Relaxed structures: amorphous Si40Al36Ta24 oxynitride with 37% N

A learned potential made each cell by melting and quenching, and set its density. DFT then relaxed only the atoms.

A cell of the glass (Al11N18O31Si12Ta7), relaxed in r2SCAN:
79
Lattice="10.0601 0 0 0 10.0601 0 0 0 10.0601" pbc="T T T"
O 1.33 9.251 0.119
Al 3.099 2.101 0.237
Si 2.946 5.091 0.188
Si 9.24 5.391 0.173
N 4.433 5.948 0.167
N 7.623 5.022 0.36
N 9.384 7.086 0.449
O 1.895 6.235 0.611
Al 6.749 3.52 1.01
Al 1.01 7.652 0.954
Al 4.529 0.008 1.095
O 8.176 9.175 1.087
N 3.04 3.702 1.232
O 10.009 4.341 1.188
O 3.973 8.435 1.257
O 6.268 7.172 1.44
O 3.002 0.848 1.504
Si 4.625 6.985 1.546
N 7.961 2.223 1.659
Al 7.977 7.441 1.723
Al 1.41 0.177 1.783
O 5.872 0.414 2.008
Al 7.561 0.439 2.069
N 5.616 3.81 2.43
O 0.51 1.512 2.477
Ta 9.443 3.065 2.47
O 0.87 8.673 2.485
N 4.061 6.184 2.946
Ta 3.68 4.226 3.023
N 8.598 7.015 3.397
O 8.419 9.881 3.645
Al 9.645 8.493 3.744
N 8.317 3.933 3.82
Ta 6.277 2.967 3.993
O 1.827 4.491 3.951
N 4.283 2.852 4.453
O 6.591 1.167 4.577
Ta 7.75 5.741 4.612
Al 4.34 6.805 4.675
Si 7.776 0.236 5.143
N 6.174 6.84 5.087
O 3.539 8.298 5.144
Si 2.013 5.328 5.337
O 1.377 6.853 5.328
O 0.043 8.942 5.344
O 6.38 4.281 5.378
N 3.638 5.398 5.695
O 3.932 0.605 6.012
Si 3.828 2.194 5.977
O 8.671 1.176 6.103
O 7.315 9.086 6.087
O 8.593 5.851 6.301
Si 0.967 8.111 6.336
O 2.231 2.544 6.36
O 0.929 4.774 6.549
Si 3.531 9.195 6.468
Al 5.039 4.577 6.558
Ta 6.292 7.66 6.939
N 4.81 2.821 7.225
Si 9.871 5.755 7.275
N 1.985 9.161 7.293
O 4.736 8.605 7.418
N 5.836 5.776 7.643
O 0.227 7.28 7.563
Si 8.636 1.21 7.737
O 9.565 2.556 7.941
Ta 1.333 3.069 7.918
O 7.072 1.378 8.276
N 9.485 9.976 8.51
Si 5.614 2.144 8.57
O 9.775 5.014 8.703
N 7.174 7.7 8.743
Si 1.166 10.002 8.667
O 2.455 4.307 8.859
N 1.82 1.538 9.005
Ta 6.25 6.051 9.44
Al 8.612 8.6 9.471
O 4.603 1.191 9.594
O 5.862 3.369 9.581

A cell of the glass (Al11N18O31Si12Ta7), relaxed in r2SCAN:
79
Lattice="10.0601 0 0 0 10.0601 0 0 0 10.0601" pbc="T T T"
N 6.178 0.536 0.346
O 3.416 1.567 0.289
O 3.15 6.418 0.296
N 2.543 9.21 0.281
N 6.473 7.371 0.519
O 0.036 5.553 0.627
N 8.816 8.804 1.014
N 7.609 4.984 1.364
O 0.831 0.733 1.474
O 5.721 2.807 1.475
Si 3.677 6.172 1.8
Si 6.441 1.307 1.876
Al 2.527 0.32 1.978
N 8.083 1.628 1.99
O 5.295 5.717 2.13
Si 5.841 7.46 2.088
Ta 9.257 5.096 2.251
N 4.181 7.771 2.345
O 2.748 5.021 2.384
O 0.348 3.443 2.642
Al 6.272 4.245 2.608
Ta 9.633 1.505 2.807
Al 8.61 8.327 2.774
O 2.897 1.991 3.032
Al 2.088 3.619 3.178
N 6.791 8.366 3.174
N 5.648 0.853 3.305
N 9.292 6.696 3.417
N 2.372 9.215 3.522
O 9.612 9.648 3.597
O 7.771 4.164 3.797
O 4.945 3.88 3.946
Si 3.666 8.126 3.938
Al 4.465 2.104 4.017
Si 6.157 9.569 4.293
O 9.165 2.001 4.604
O 3.566 6.677 4.66
N 2.173 4.137 4.936
Ta 0.992 9.296 4.928
Al 3.877 4.993 5.003
O 4.761 8.903 4.961
Si 9.496 6.72 5.169
O 0.898 7.488 5.43
Ta 8.546 3.538 5.5
O 7.112 9.982 5.503
O 9.6 5.142 5.618
O 4.567 1.849 5.721
O 2.054 0.44 5.886
N 8.459 7.545 6.203
O 9.778 0.069 6.289
O 7.13 3.433 6.624
O 0.242 2.888 6.737
Ta 1.836 4.124 6.782
O 3.939 4.646 6.784
O 6.303 5.887 6.778
Al 8.214 9.356 6.757
Al 0.917 1.227 7.014
Si 4.115 1.802 7.219
O 2.596 2.472 7.432
Si 7.379 6.923 7.353
Al 5.672 4.414 7.565
Al 4.746 8.731 7.551
N 6.547 8.417 7.881
N 4.038 0.31 8.025
O 0.891 5.248 8.091
O 3.48 7.718 8.151
O 5.078 2.709 8.261
N 8.792 9.683 8.63
O 1.312 0.72 8.699
N 8.296 6.277 8.791
Si 10.017 6.157 9.113
N 0.85 7.616 9.231
Si 2.865 0.438 9.271
O 5.986 4.894 9.251
Si 2.574 7.68 9.494
Ta 7.243 9.081 9.76
Al 5.1 2.048 9.94
Ta 0.159 9.377 9.897
Si 7.069 5.82 9.998

A cell of the glass (Al11N19O32Si12Ta8), relaxed in r2SCAN:
82
Lattice="10.1921 0 0 0 10.1921 0 0 0 10.1921" pbc="T T T"
O 7.183 0.041 0.086
Al 0.478 2.245 0.212
Ta 2.276 7.61 0.153
O 1.532 3.668 0.438
Si 6.804 8.72 0.407
N 8.116 7.595 0.569
O 4.189 3.864 0.711
O 0.568 7.089 0.726
O 4.441 1.232 0.96
Al 4.059 9.742 1.204
N 6.724 2.731 1.341
Ta 7.537 4.76 1.417
O 0.335 1.091 1.539
Si 4.961 2.654 1.501
O 2.279 9.498 1.453
Si 9.463 7.431 1.615
O 5.668 8.852 1.664
O 3.263 7.129 1.806
N 8.996 3.491 1.983
N 9.019 5.957 2.391
Si 0.991 10.041 2.357
N 9.934 8.787 2.58
O 6.24 5.151 2.711
Ta 8.141 2.085 3.171
N 4.666 2.784 3.273
O 1.638 5.197 3.305
Al 2.882 6.459 3.343
O 6.47 0.739 3.413
Ta 10.061 4.657 3.361
Al 5.961 9.102 3.445
O 4.16 10.154 3.354
O 7.528 8.446 3.757
N 1.498 0.277 3.966
Si 4.998 1.267 3.987
O 10.005 2.684 3.963
Si 9.021 8.977 4.037
O 8.961 0.452 4.254
Ta 5.492 4.22 4.341
O 2.233 7.758 4.304
N 7.338 3.226 4.487
O 4.303 5.947 4.508
Al 2.97 9.378 4.6
O 4.891 8.414 4.791
N 9.247 5.028 5.203
Ta 0.529 1.385 5.305
N 9.617 7.996 5.38
O 4.921 1.169 5.559
O 6.627 6.607 5.613
Si 5.011 7.024 5.65
Si 8.392 3.65 5.869
Al 1.315 7.739 5.853
Ta 8.478 6.596 6.092
O 1.921 2.382 6.187
N 5.217 3.99 6.191
O 2.374 9.175 6.313
N 9.217 2.352 6.431
O 1.597 6.284 6.716
O 0.255 0.256 6.918
O 7.589 4.425 7.07
Al 5.096 0.956 7.299
N 4.409 6.942 7.263
O 5.403 9.48 7.518
Al 2.921 5.789 7.706
O 3.397 1.043 7.81
Si 2.462 2.42 7.778
Al 1.848 10.057 7.844
Al 9.744 1.622 7.967
Ta 5.905 4 7.992
O 8.506 6.782 7.985
N 3.28 3.857 8.276
N 6.118 2.186 8.393
Si 4.922 8.23 8.391
N 1.229 1.736 8.749
O 1.585 8.716 8.922
Si 7.554 6.686 9.338
N 6.245 7.75 9.293
O 8.965 2.025 9.525
N 2.783 5.96 9.554
N 7.044 5.058 9.676
O 3.99 8.777 9.731
Al 7.239 1.742 9.932
Si 2.874 4.296 9.968

A cell of the glass (Al11N18O31Si12Ta7), relaxed in r2SCAN:
79
Lattice="10.0601 0 0 0 10.0601 0 0 0 10.0601" pbc="T T T"
O 9.357 0.079 0.323
O 2.513 4.97 0.257
Al 1.63 8.559 0.27
Al 9.486 6.776 0.424
Al 6.824 5.759 0.48
N 0.477 2.652 0.788
O 4.425 1.725 1.074
O 6.673 4.145 1.132
O 3.024 7.927 1.093
Si 4.508 7.364 1.279
Ta 1.237 4.262 1.582
N 0.368 8.144 1.636
N 9.735 5.368 1.665
Si 9.444 9.568 1.841
N 7.63 6.82 1.867
O 5.522 8.472 1.942
Si 9.861 2.241 2.37
O 3.223 3.743 2.438
O 4.646 6.177 2.377
Si 7.068 3.475 2.532
Si 4.081 2.35 2.55
N 8.183 2.209 2.684
Si 6.911 8.125 2.733
N 8.008 9.403 2.708
N 0.239 0.65 2.877
Si 8.63 5.859 2.95
O 1.953 6.044 2.935
Si 1.037 7.404 3.085
O 5.542 2.962 3.247
O 0.693 3.351 3.214
Al 3.492 5.305 3.26
O 3.212 1.287 3.365
N 7.502 4.709 3.702
Al 1.817 0.338 3.843
O 1.89 8.578 3.906
N 9.694 6.875 3.976
Ta 8.279 0.714 4.236
O 6.616 7.704 4.344
O 6.455 0.602 4.74
Ta 5.895 4.348 5.038
N 4.021 4.867 4.961
O 9.127 9.314 5.201
O 9.353 1.902 5.295
Si 9.591 7.784 5.439
O 3.97 9.695 5.61
O 1.558 0.452 5.663
Si 6.784 7.347 5.934
Al 2.414 8.986 6.092
O 6.356 5.772 6.247
Al 0.68 1.828 6.335
O 0.997 7.791 6.26
Ta 5.563 0.134 6.425
N 8.403 7.118 6.42
N 5.377 3.225 6.46
O 1.982 3.03 6.559
Ta 3.491 4.083 6.713
O 8.313 3.671 6.972
N 5.879 8.338 6.989
O 7.337 1.017 7.05
O 0.38 5.514 7.491
Ta 8.639 5.492 7.54
O 2.98 8.182 7.631
Si 8.196 2.198 7.729
N 3.13 5.67 7.795
Al 1.603 6.841 7.756
N 4.671 1.089 8.018
O 9.819 1.722 7.998
Al 5.654 2.641 8.242
Al 4.639 7.769 8.295
O 4.41 3.792 8.786
O 7.234 2.606 8.97
Si 3.772 5.217 9.332
N 8.18 6.043 9.291
O 0.822 7.348 9.306
O 4.774 8.977 9.599
N 2.021 0.224 9.66
Ta 3.924 0.532 9.689
Al 0.426 1.222 9.679
N 4.99 6.41 9.826

A cell of the glass (Al11N18O31Si12Ta7), relaxed in r2SCAN:
79
Lattice="10.0601 0 0 0 10.0601 0 0 0 10.0601" pbc="T T T"
O 8.051 2.492 0.448
Ta 2.597 4.001 0.42
Si 6.163 9.734 0.397
O 2.17 7.584 0.464
Ta 8.701 8.587 0.828
O 4.989 8.725 0.809
Al 9.906 1.855 0.876
Si 0.839 6.833 0.975
O 9.629 0.128 1.057
N 1.151 5.137 1.235
Al 6.248 6.124 1.27
O 1.559 2.104 1.38
O 7.133 4.695 1.756
O 7.482 7.317 1.846
O 7.019 10.04 1.826
Si 7.777 3.276 1.908
N 3.606 3.654 2.057
O 4.678 6.438 2.087
O 9.4 3.118 2.273
N 0.077 7.683 2.292
Ta 3.009 1.667 2.616
Ta 4.185 8.528 2.602
O 2.439 9.694 2.626
N 4.676 0.69 2.659
Al 0.348 4.513 2.847
O 6.891 2.379 2.886
Si 6.286 0.901 3.13
Ta 3.382 5.335 3.219
Al 8.616 7.034 3.209
Al 1.341 8.507 3.327
O 2.691 7.292 3.358
O 9.16 5.434 3.676
O 1.744 4.702 3.89
N 5.264 8.298 4.069
O 2.286 1.869 4.262
N 8.12 8.318 4.406
O 4.547 5.078 4.593
O 0.566 9.542 4.636
N 6.566 0.525 4.799
Si 6.604 8.878 4.898
O 0.054 7.109 5.43
Si 9.461 8.608 5.414
Al 1.641 0.766 5.468
O 9.153 3.473 5.472
N 7.146 5.487 5.458
O 5.731 3.148 5.821
Si 5.665 4.73 5.783
Ta 8.906 5.466 5.778
O 2.847 9.699 5.944
Al 6.05 1.537 6.273
O 6.435 8.415 6.568
N 1.006 1.834 6.827
O 9.045 9.367 6.779
Al 5.087 7.333 7.016
N 5.082 5.556 7.145
Ta 9.401 2.821 7.173
N 4.651 0.941 7.423
Si 3.448 9.69 7.439
O 8.565 6.879 7.5
O 7.621 1.924 7.583
Al 7.855 8.506 7.735
N 9.471 4.624 7.799
N 3.861 8.141 7.963
O 1.287 6.534 8.084
Si 1.604 1.565 8.413
Si 9.807 6.256 8.404
O 2.204 0.06 8.476
Si 4.47 2.041 8.704
Si 5.08 5.039 8.775
N 5.494 3.383 8.878
Al 2.749 7.03 8.941
N 2.887 2.483 9.105
O 0.217 2.054 9.182
Al 6.936 2.343 9.183
N 3.506 5.322 9.47
N 7.398 9.04 9.454
O 6.099 5.986 9.611
O 5.674 1.126 9.829
N 9.574 7.083 9.909

A cell of the glass (Al11N18O31Si12Ta7), relaxed in r2SCAN:
79
Lattice="10.0601 0 0 0 10.0601 0 0 0 10.0601" pbc="T T T"
N 8.753 0.683 0.313
N 7.596 3.469 0.329
O 2.468 7.07 0.711
Ta 6.931 1.663 0.8
Ta 0.124 9.549 0.757
O 4.013 0.069 1.13
O 4.284 5.205 1.238
N 9.026 5.904 1.333
Si 8.394 4.356 1.638
Si 2.987 6.007 1.785
N 5.484 2.31 1.932
Al 5.329 4.121 2.015
O 1.811 4.83 2.041
O 1.599 9.763 2.146
O 2.503 2.097 2.241
Si 3.005 0.543 2.307
O 6.966 4.737 2.426
N 9.44 3.331 2.523
O 8.888 8.541 2.589
N 7.358 0.832 2.872
Al 9.303 6.794 2.915
Ta 1.333 3.344 3.063
N 3.253 6.59 3.385
Si 7.93 9.429 3.629
O 3.966 0.492 3.749
Al 8.827 1.985 3.718
Ta 5.915 2.043 3.88
N 5.151 3.955 3.904
O 8.411 5.809 4.139
O 0.528 6.902 4.203
O 0.495 1.89 4.258
Al 6.947 4.776 4.271
O 6.901 8.402 4.41
O 7.529 3.002 4.507
Al 2.165 7.564 4.57
O 8.9 0.167 4.672
N 2.301 3.982 4.709
Ta 3.88 5.229 4.737
O 1.65 9.148 5.125
Al 0.516 0.395 5.217
Si 4.027 0.606 5.466
Al 9.484 6.271 5.483
N 6.112 5.839 5.647
N 5.514 1.376 5.733
Si 6.901 7.449 5.802
O 3.242 6.85 5.89
N 2.755 1.494 6.084
Si 2.735 3.2 6.248
O 8.435 7.38 6.289
O 0.017 5.009 6.412
O 3.837 9.36 6.438
N 4.085 4.198 6.547
N 0.4 0.607 7.035
O 6.056 8.162 7.003
Si 5.478 4.95 7.121
Al 3.991 7.742 7.262
Ta 2.17 0.032 7.542
Al 6.24 1.875 7.482
O 1.722 3.343 7.491
O 7.85 1.168 7.571
N 6.548 3.755 7.753
Si 0.547 4.403 7.795
O 5.03 6.242 8.13
O 2.314 8.149 8.07
N 9.398 3.332 8.43
Ta 9.412 1.361 8.47
Al 6.071 7.632 8.739
O 3.346 0.881 8.756
Si 7.876 4.087 8.782
O 1.082 5.543 8.769
O 8.193 5.694 8.835
O 4.697 8.682 9.063
N 5.888 1.111 9.332
Al 1.503 7.099 9.335
O 1.057 0.284 9.397
Si 4.502 0.153 9.627
N 9.938 7.903 9.865
Si 8.606 6.808 10.011
O 7.239 7.689 9.976
